Relaxed structures from a DFT study of CH3C(CH2)CH2 adsorbed on Mo/N-terminated β-Mo2N(001)

They can include metastable forms and reference structures, such as a clean host or a free molecule. Learned potentials proposed many of the starting structures, and made any amorphous part.

A slab (C4H7Mo72N36), relaxed in rev-vdW-DF2 with the first 72 atoms held:
119
Lattice="12.0037 0 0 -3.0009 9.0027 0 0 0 27.5" pbc="T T F"
Mo 1.511 1.5 6
Mo 7.512 1.5 6
Mo -1.49 4.501 6
Mo 4.511 4.501 6
Mo 1.51 7.502 6
Mo 7.512 7.502 6
N 0.01 0 6.094
N 6.012 0 6.094
N 3.011 3.001 6.094
N 9.013 3.001 6.094
N 0.01 6.002 6.094
N 6.012 6.002 6.094
Mo 4.511 1.5 6.189
Mo 10.513 1.5 6.189
Mo 1.511 4.501 6.189
Mo 7.512 4.501 6.189
Mo -1.49 7.502 6.189
Mo 4.511 7.502 6.189
Mo 3.011 0 7.997
Mo 9.013 0 7.997
Mo 0.01 3.001 7.997
Mo 6.012 3.001 7.997
Mo 3.011 6.002 7.997
Mo 9.013 6.002 7.997
N 1.511 1.5 8.091
N 7.512 1.5 8.091
N -1.49 4.501 8.091
N 4.511 4.501 8.091
N 1.51 7.502 8.091
N 7.512 7.502 8.091
Mo 0.01 0 8.185
Mo 6.012 0 8.185
Mo 3.011 3.001 8.185
Mo 9.013 3.001 8.185
Mo 0.01 6.002 8.185
Mo 6.012 6.002 8.185
Mo 4.511 1.5 9.993
Mo 10.513 1.5 9.993
Mo 1.511 4.501 9.993
Mo 7.512 4.501 9.993
Mo -1.49 7.502 9.993
Mo 4.511 7.502 9.993
N 3.011 0 10.088
N 9.013 0 10.088
N 0.01 3.001 10.088
N 6.012 3.001 10.088
N 3.011 6.002 10.088
N 9.013 6.002 10.088
Mo 1.511 1.5 10.182
Mo 7.512 1.5 10.182
Mo -1.49 4.501 10.182
Mo 4.511 4.501 10.182
Mo 1.51 7.502 10.182
Mo 7.512 7.502 10.182
Mo 0.01 0 11.99
Mo 6.012 0 11.99
Mo 3.011 3.001 11.99
Mo 9.013 3.001 11.99
Mo 0.01 6.002 11.99
Mo 6.012 6.002 11.99
N 4.511 1.5 12.084
N 10.513 1.5 12.084
N 1.511 4.501 12.084
N 7.512 4.501 12.084
N -1.49 7.502 12.084
N 4.511 7.502 12.084
Mo 3.011 0 12.178
Mo 9.013 0 12.178
Mo 0.01 3.001 12.178
Mo 6.012 3.001 12.178
Mo 3.011 6.002 12.178
Mo 9.013 6.002 12.178
N 0.011 5.997 14.044
N 0.004 0.011 14.058
N 6.008 -0.001 14.054
N 3.018 2.996 14.058
N 9.004 3.013 14.062
N 6.013 6.003 14.055
Mo 1.507 7.489 14.123
Mo 7.513 7.511 14.138
Mo 1.49 1.499 14.164
Mo 7.5 1.511 14.16
Mo -1.48 4.513 14.171
Mo 4.518 4.492 14.157
Mo -1.501 7.479 14.23
Mo 4.526 1.504 14.262
Mo 10.517 1.519 14.252
Mo 1.506 4.484 14.259
Mo 7.479 4.479 14.254
Mo 4.507 7.496 14.256
Mo 6.071 0.017 16.048
Mo 9 0.02 15.975
Mo 0.015 2.986 16
Mo 3.007 3.02 16.049
Mo 6.013 3.004 15.979
Mo 3.034 6.001 15.972
Mo 9.056 6.084 16.019
Mo 9.007 2.976 16.057
Mo -0.031 6.02 16.102
Mo 5.96 5.976 16.051
Mo -2.946 8.91 16.09
Mo -0.007 8.96 16.061
N 1.593 7.491 16.229
N 7.414 7.508 16.245
N 1.497 1.523 16.294
N 10.493 4.47 16.303
N 7.507 1.524 16.358
N 4.507 4.467 16.354
C -2.245 7.508 17.777
H 0.526 5.565 17.947
C -0.791 7.485 18.028
H 9.216 6.586 18.146
H 9.22 8.343 18.308
C -0.113 8.755 18.253
H 2.253 0.564 18.628
C -0.182 6.227 18.595
H 0.852 8.695 18.767
H -0.946 5.523 18.953
H 0.525 6.468 19.402

A slab (C4H7Mo72N36), relaxed in rev-vdW-DF2 with the first 72 atoms held:
119
Lattice="12.0037 0 0 -3.0009 9.0027 0 0 0 27.5" pbc="T T F"
Mo 1.511 1.5 6
Mo 7.512 1.5 6
Mo -1.49 4.501 6
Mo 4.511 4.501 6
Mo 1.51 7.502 6
Mo 7.512 7.502 6
N 0.01 0 6.094
N 6.012 0 6.094
N 3.011 3.001 6.094
N 9.013 3.001 6.094
N 0.01 6.002 6.094
N 6.012 6.002 6.094
Mo 4.511 1.5 6.189
Mo 10.513 1.5 6.189
Mo 1.511 4.501 6.189
Mo 7.512 4.501 6.189
Mo -1.49 7.502 6.189
Mo 4.511 7.502 6.189
Mo 3.011 0 7.997
Mo 9.013 0 7.997
Mo 0.01 3.001 7.997
Mo 6.012 3.001 7.997
Mo 3.011 6.002 7.997
Mo 9.013 6.002 7.997
N 1.511 1.5 8.091
N 7.512 1.5 8.091
N -1.49 4.501 8.091
N 4.511 4.501 8.091
N 1.51 7.502 8.091
N 7.512 7.502 8.091
Mo 0.01 0 8.185
Mo 6.012 0 8.185
Mo 3.011 3.001 8.185
Mo 9.013 3.001 8.185
Mo 0.01 6.002 8.185
Mo 6.012 6.002 8.185
Mo 4.511 1.5 9.993
Mo 10.513 1.5 9.993
Mo 1.511 4.501 9.993
Mo 7.512 4.501 9.993
Mo -1.49 7.502 9.993
Mo 4.511 7.502 9.993
N 3.011 0 10.088
N 9.013 0 10.088
N 0.01 3.001 10.088
N 6.012 3.001 10.088
N 3.011 6.002 10.088
N 9.013 6.002 10.088
Mo 1.511 1.5 10.182
Mo 7.512 1.5 10.182
Mo -1.49 4.501 10.182
Mo 4.511 4.501 10.182
Mo 1.51 7.502 10.182
Mo 7.512 7.502 10.182
Mo 0.01 0 11.99
Mo 6.012 0 11.99
Mo 3.011 3.001 11.99
Mo 9.013 3.001 11.99
Mo 0.01 6.002 11.99
Mo 6.012 6.002 11.99
N 4.511 1.5 12.084
N 10.513 1.5 12.084
N 1.511 4.501 12.084
N 7.512 4.501 12.084
N -1.49 7.502 12.084
N 4.511 7.502 12.084
Mo 3.011 0 12.178
Mo 9.013 0 12.178
Mo 0.01 3.001 12.178
Mo 6.012 3.001 12.178
Mo 3.011 6.002 12.178
Mo 9.013 6.002 12.178
N 3.015 3.005 14.017
N 6.012 0 14.05
Mo 1.528 1.512 14.116
N 9.015 3.003 14.064
N 0.011 6.004 14.062
N 6.014 5.999 14.069
N -2.988 9.001 14.054
Mo 7.503 1.513 14.157
Mo -1.496 4.51 14.164
Mo 4.49 4.482 14.171
Mo 1.504 7.505 14.158
Mo 7.51 7.505 14.165
Mo 4.52 1.509 14.256
Mo 10.529 1.511 14.26
Mo 1.521 4.498 14.28
Mo 7.509 4.493 14.268
Mo -1.492 7.503 14.266
Mo 4.501 7.481 14.263
Mo 9.02 0.004 15.974
Mo -0.001 3.006 15.972
Mo 6.025 3.003 15.981
Mo 3.017 6.017 15.994
Mo 9.012 6.008 15.973
Mo 3.046 8.971 16.039
Mo 8.967 8.975 16.05
Mo 3.043 0.055 16.072
Mo 3.053 2.953 16.14
Mo 9.041 2.993 16.059
Mo 0.01 5.975 16.052
Mo 6.021 6.013 16.066
N 1.448 1.503 16.212
N 7.525 1.495 16.307
N -1.502 4.515 16.347
N 4.519 4.508 16.306
N 1.518 7.483 16.311
N 7.498 7.491 16.352
C 3.05 0.351 18.305
C 3.611 1.692 18.348
H 5.559 2.748 18.348
H 5.678 0.943 18.376
C 2.824 2.877 18.418
H 2.02 0.268 18.672
C 5.075 1.81 18.706
H 1.769 2.774 18.684
H 0.701 8.577 18.725
H 3.307 3.773 18.819
H 5.167 1.846 19.808

A slab (C4H7Mo72N36), relaxed in rev-vdW-DF2 with the first 72 atoms held:
119
Lattice="12.0037 0 0 -3.0009 9.0027 0 0 0 27.5" pbc="T T F"
Mo 1.511 1.5 6
Mo 7.512 1.5 6
Mo -1.49 4.501 6
Mo 4.511 4.501 6
Mo 1.51 7.502 6
Mo 7.512 7.502 6
N 0.01 0 6.094
N 6.012 0 6.094
N 3.011 3.001 6.094
N 9.013 3.001 6.094
N 0.01 6.002 6.094
N 6.012 6.002 6.094
Mo 4.511 1.5 6.189
Mo 10.513 1.5 6.189
Mo 1.511 4.501 6.189
Mo 7.512 4.501 6.189
Mo -1.49 7.502 6.189
Mo 4.511 7.502 6.189
Mo 3.011 0 7.997
Mo 9.013 0 7.997
Mo 0.01 3.001 7.997
Mo 6.012 3.001 7.997
Mo 3.011 6.002 7.997
Mo 9.013 6.002 7.997
N 1.511 1.5 8.091
N 7.512 1.5 8.091
N -1.49 4.501 8.091
N 4.511 4.501 8.091
N 1.51 7.502 8.091
N 7.512 7.502 8.091
Mo 0.01 0 8.185
Mo 6.012 0 8.185
Mo 3.011 3.001 8.185
Mo 9.013 3.001 8.185
Mo 0.01 6.002 8.185
Mo 6.012 6.002 8.185
Mo 4.511 1.5 9.993
Mo 10.513 1.5 9.993
Mo 1.511 4.501 9.993
Mo 7.512 4.501 9.993
Mo -1.49 7.502 9.993
Mo 4.511 7.502 9.993
N 3.011 0 10.088
N 9.013 0 10.088
N 0.01 3.001 10.088
N 6.012 3.001 10.088
N 3.011 6.002 10.088
N 9.013 6.002 10.088
Mo 1.511 1.5 10.182
Mo 7.512 1.5 10.182
Mo -1.49 4.501 10.182
Mo 4.511 4.501 10.182
Mo 1.51 7.502 10.182
Mo 7.512 7.502 10.182
Mo 0.01 0 11.99
Mo 6.012 0 11.99
Mo 3.011 3.001 11.99
Mo 9.013 3.001 11.99
Mo 0.01 6.002 11.99
Mo 6.012 6.002 11.99
N 4.511 1.5 12.084
N 10.513 1.5 12.084
N 1.511 4.501 12.084
N 7.512 4.501 12.084
N -1.49 7.502 12.084
N 4.511 7.502 12.084
Mo 3.011 0 12.178
Mo 9.013 0 12.178
Mo 0.01 3.001 12.178
Mo 6.012 3.001 12.178
Mo 3.011 6.002 12.178
Mo 9.013 6.002 12.178
N 3.016 3.006 14.015
N 0.006 0.006 14.055
N 6.015 0.002 14.064
Mo 1.52 1.516 14.112
N 9.013 3.002 14.062
N 0.012 6.002 14.051
N 6.012 6.002 14.068
Mo 7.515 1.497 14.167
Mo -1.486 4.493 14.157
Mo 4.495 4.477 14.173
Mo 1.525 7.494 14.158
Mo 7.517 7.502 14.164
Mo 4.502 1.509 14.274
Mo 10.508 1.5 14.267
Mo 1.518 4.507 14.255
Mo 7.505 4.503 14.266
Mo -1.486 7.512 14.262
Mo 4.51 7.499 14.27
Mo 9.017 0.007 15.976
Mo 6.032 3.01 15.985
Mo -0.018 6.035 16.04
Mo 3.019 6.01 15.977
Mo 9.018 6.001 15.986
Mo 0.013 9.001 15.967
Mo 6.003 0.021 16.055
Mo 0.061 3.033 16.068
Mo 2.962 3.043 16.138
Mo 8.982 3.006 16.056
Mo 6.023 6.011 16.065
Mo 8.983 8.955 16.051
N 1.506 1.441 16.209
N 7.512 1.495 16.347
N 4.526 4.499 16.31
N 10.493 4.513 16.305
N 1.518 7.501 16.315
N 7.496 7.492 16.35
C 0.341 3.028 18.307
C 2.867 2.818 18.417
C 1.677 3.596 18.357
H 2.722 5.547 18.368
H 0.918 5.66 18.388
H 2.772 1.76 18.681
H 0.263 1.994 18.665
H -0.443 3.672 18.723
C 1.786 5.059 18.72
H 3.761 3.305 18.821
H 1.814 5.143 19.823

A slab (C4H7Mo72N36), relaxed in rev-vdW-DF2 with the first 72 atoms held:
119
Lattice="12.0037 0 0 -3.0009 9.0027 0 0 0 27.5" pbc="T T F"
Mo 1.511 1.5 6
Mo 7.512 1.5 6
Mo -1.49 4.501 6
Mo 4.511 4.501 6
Mo 1.51 7.502 6
Mo 7.512 7.502 6
N 0.01 0 6.094
N 6.012 0 6.094
N 3.011 3.001 6.094
N 9.013 3.001 6.094
N 0.01 6.002 6.094
N 6.012 6.002 6.094
Mo 4.511 1.5 6.189
Mo 10.513 1.5 6.189
Mo 1.511 4.501 6.189
Mo 7.512 4.501 6.189
Mo -1.49 7.502 6.189
Mo 4.511 7.502 6.189
Mo 3.011 0 7.997
Mo 9.013 0 7.997
Mo 0.01 3.001 7.997
Mo 6.012 3.001 7.997
Mo 3.011 6.002 7.997
Mo 9.013 6.002 7.997
N 1.511 1.5 8.091
N 7.512 1.5 8.091
N -1.49 4.501 8.091
N 4.511 4.501 8.091
N 1.51 7.502 8.091
N 7.512 7.502 8.091
Mo 0.01 0 8.185
Mo 6.012 0 8.185
Mo 3.011 3.001 8.185
Mo 9.013 3.001 8.185
Mo 0.01 6.002 8.185
Mo 6.012 6.002 8.185
Mo 4.511 1.5 9.993
Mo 10.513 1.5 9.993
Mo 1.511 4.501 9.993
Mo 7.512 4.501 9.993
Mo -1.49 7.502 9.993
Mo 4.511 7.502 9.993
N 3.011 0 10.088
N 9.013 0 10.088
N 0.01 3.001 10.088
N 6.012 3.001 10.088
N 3.011 6.002 10.088
N 9.013 6.002 10.088
Mo 1.511 1.5 10.182
Mo 7.512 1.5 10.182
Mo -1.49 4.501 10.182
Mo 4.511 4.501 10.182
Mo 1.51 7.502 10.182
Mo 7.512 7.502 10.182
Mo 0.01 0 11.99
Mo 6.012 0 11.99
Mo 3.011 3.001 11.99
Mo 9.013 3.001 11.99
Mo 0.01 6.002 11.99
Mo 6.012 6.002 11.99
N 4.511 1.5 12.084
N 10.513 1.5 12.084
N 1.511 4.501 12.084
N 7.512 4.501 12.084
N -1.49 7.502 12.084
N 4.511 7.502 12.084
Mo 3.011 0 12.178
Mo 9.013 0 12.178
Mo 0.01 3.001 12.178
Mo 6.012 3.001 12.178
Mo 3.011 6.002 12.178
Mo 9.013 6.002 12.178
N 9.017 3.005 14.017
N 0.01 0 14.05
Mo 7.529 1.512 14.116
N 3.013 3.003 14.064
N 0.013 5.999 14.069
N 6.013 6.004 14.062
N 3.014 9.001 14.054
Mo 1.502 1.513 14.157
Mo 4.506 4.51 14.164
Mo 10.492 4.481 14.171
Mo 1.508 7.505 14.165
Mo 7.506 7.505 14.158
Mo 4.528 1.511 14.26
Mo 10.522 1.508 14.256
Mo 1.507 4.493 14.268
Mo 7.523 4.498 14.28
Mo -1.501 7.481 14.263
Mo 4.51 7.503 14.266
Mo 3.018 0.003 15.974
Mo 0.023 3.003 15.981
Mo 6.001 3.006 15.972
Mo 3.01 6.008 15.973
Mo 9.019 6.017 15.994
Mo -2.955 8.97 16.039
Mo 2.966 8.975 16.05
Mo 9.045 0.055 16.072
Mo 3.039 2.993 16.059
Mo 9.054 2.953 16.14
Mo 0.019 6.013 16.066
Mo 6.012 5.975 16.052
N 7.45 1.502 16.212
N 1.523 1.495 16.307
N -1.483 4.509 16.306
N 4.5 4.515 16.347
N 7.52 7.483 16.311
N 1.497 7.491 16.352
C 9.057 0.354 18.304
C 9.613 1.698 18.349
H -0.447 2.761 18.349
H 11.683 0.957 18.377
C 8.822 2.879 18.418
H 8.027 0.268 18.673
C 11.076 1.821 18.706
H 7.766 2.772 18.683
H 6.71 8.583 18.725
H 9.3 3.777 18.819
H 11.168 1.858 19.809

A slab (C4H7Mo72N36), relaxed in rev-vdW-DF2 with the first 72 atoms held:
119
Lattice="12.0037 0 0 -3.0009 9.0027 0 0 0 27.5" pbc="T T F"
Mo 1.511 1.5 6
Mo 7.512 1.5 6
Mo -1.49 4.501 6
Mo 4.511 4.501 6
Mo 1.51 7.502 6
Mo 7.512 7.502 6
N 0.01 0 6.094
N 6.012 0 6.094
N 3.011 3.001 6.094
N 9.013 3.001 6.094
N 0.01 6.002 6.094
N 6.012 6.002 6.094
Mo 4.511 1.5 6.189
Mo 10.513 1.5 6.189
Mo 1.511 4.501 6.189
Mo 7.512 4.501 6.189
Mo -1.49 7.502 6.189
Mo 4.511 7.502 6.189
Mo 3.011 0 7.997
Mo 9.013 0 7.997
Mo 0.01 3.001 7.997
Mo 6.012 3.001 7.997
Mo 3.011 6.002 7.997
Mo 9.013 6.002 7.997
N 1.511 1.5 8.091
N 7.512 1.5 8.091
N -1.49 4.501 8.091
N 4.511 4.501 8.091
N 1.51 7.502 8.091
N 7.512 7.502 8.091
Mo 0.01 0 8.185
Mo 6.012 0 8.185
Mo 3.011 3.001 8.185
Mo 9.013 3.001 8.185
Mo 0.01 6.002 8.185
Mo 6.012 6.002 8.185
Mo 4.511 1.5 9.993
Mo 10.513 1.5 9.993
Mo 1.511 4.501 9.993
Mo 7.512 4.501 9.993
Mo -1.49 7.502 9.993
Mo 4.511 7.502 9.993
N 3.011 0 10.088
N 9.013 0 10.088
N 0.01 3.001 10.088
N 6.012 3.001 10.088
N 3.011 6.002 10.088
N 9.013 6.002 10.088
Mo 1.511 1.5 10.182
Mo 7.512 1.5 10.182
Mo -1.49 4.501 10.182
Mo 4.511 4.501 10.182
Mo 1.51 7.502 10.182
Mo 7.512 7.502 10.182
Mo 0.01 0 11.99
Mo 6.012 0 11.99
Mo 3.011 3.001 11.99
Mo 9.013 3.001 11.99
Mo 0.01 6.002 11.99
Mo 6.012 6.002 11.99
N 4.511 1.5 12.084
N 10.513 1.5 12.084
N 1.511 4.501 12.084
N 7.512 4.501 12.084
N -1.49 7.502 12.084
N 4.511 7.502 12.084
Mo 3.011 0 12.178
Mo 9.013 0 12.178
Mo 0.01 3.001 12.178
Mo 6.012 3.001 12.178
Mo 3.011 6.002 12.178
Mo 9.013 6.002 12.178
Mo 4.487 4.53 13.993
N 6.011 0.004 14.059
N 3.013 2.999 14.051
N 9.01 2.995 14.06
N 0.01 6.001 14.057
N 6.014 5.999 14.053
N -2.99 9 14.08
Mo 4.482 1.446 14.228
Mo 1.508 1.532 14.191
Mo 7.465 1.547 14.19
Mo -1.498 4.511 14.163
Mo 7.577 4.531 14.233
Mo 1.481 7.527 14.158
Mo 7.489 7.492 14.187
Mo 10.525 1.489 14.268
Mo 1.521 4.486 14.258
Mo -1.486 7.492 14.272
Mo 4.522 7.5 14.257
Mo 0.01 3.006 16.001
N 4.416 4.602 16.049
Mo 2.983 6.033 15.951
Mo 9.044 6.001 15.981
Mo -0.006 8.988 15.979
Mo 3.056 8.959 16.048
Mo 6.015 8.987 16
Mo 3.07 2.911 16.075
Mo 9.061 2.939 16.053
Mo 6.107 5.943 16.078
Mo 0.06 5.963 16.052
Mo -2.981 8.988 16.074
Mo 5.975 3.043 16.175
N 7.537 1.472 16.331
N -1.487 4.499 16.335
N 1.476 7.541 16.342
N 1.49 1.493 16.36
N 7.54 7.502 16.358
C 4.529 2.685 18.007
C 6.338 4.497 18.003
H 3.684 3.422 18.154
H 5.599 5.341 18.153
H 4.304 1.708 18.446
C 5.854 3.172 18.364
H 7.315 4.725 18.442
H 6.517 1.255 19.129
H 7.774 2.514 19.125
C 6.7 2.33 19.286
H 6.469 2.563 20.339
